Relaxed structures: I-42m Cu2HgSiTe4(110) on Pn-3m Cu2O(110)

1 cell of Cu2HgSiTe4(110) on 2 of Cu2O(110), with [1-1-1] along [1-11]; the film is strained by +1.7% and −2.1% in the plane and −0.2% along its normal. The learned potential PET-MAD placed the film on the substrate, for up to three pairs of terminations. DFT then relaxed up to 6 Å on each side of the interface, with the rest of the substrate held and the rest of the film rigid, and the same atoms of each slab alone.

The strained slab of I-42m Cu2HgSiTe4(110) alone (12 Cu, 6 Hg, 6 Si and 24 Te atoms), relaxed in r2SCAN+rVV10:
48
Lattice="4.2398 5.996 0 -4.2398 5.996 0 0 0 40.32" pbc="T T F"
Te -0.089 2.209 7.214
Te -2.148 5.31 9.032
Te 2.449 4.973 9.074
Si -0.011 0.812 9.208
Cu -1.428 2.889 9.177
Hg 0.279 6.445 9.802
Te 0.119 2.351 11.268
Cu -1.967 3.969 11.294
Cu 2.189 3.897 11.351
Te 0.099 8.481 11.666
Hg 0.078 0.802 13.577
Te -1.872 5.152 13.58
Te 2.022 5.167 13.582
Si 0.07 6.792 13.579
Te 0.058 8.395 15.558
Cu -2.064 3.805 15.744
Cu 2.175 3.799 15.738
Te 0.055 2.396 15.919
Si 0.07 0.796 17.899
Te -2.218 5.167 17.902
Te 2.368 5.152 17.9
Hg 0.078 6.798 17.896
Te 0.058 2.398 19.878
Cu -2.065 3.799 20.057
Cu 2.176 3.805 20.064
Te 0.055 8.392 20.238
Hg 0.078 0.802 22.216
Te -1.872 5.152 22.219
Te 2.022 5.167 22.221
Si 0.07 6.792 22.218
Te 0.058 8.395 24.197
Cu -2.064 3.805 24.383
Cu 2.175 3.799 24.377
Te 0.055 2.396 24.558
Si 0.07 0.796 26.538
Te -2.218 5.167 26.541
Te 2.368 5.152 26.538
Hg 0.078 6.798 26.535
Te 0.036 2.448 28.473
Cu 2.235 3.717 28.647
Cu -2.101 3.941 28.834
Te 0.113 8.334 28.921
Hg -3.853 6.396 30.309
Te 2.074 5.228 30.704
Si 0.071 6.816 31.001
Te -1.698 4.987 31.154
Cu -1.288 9.576 32.263
Te 0.356 8.034 33.114
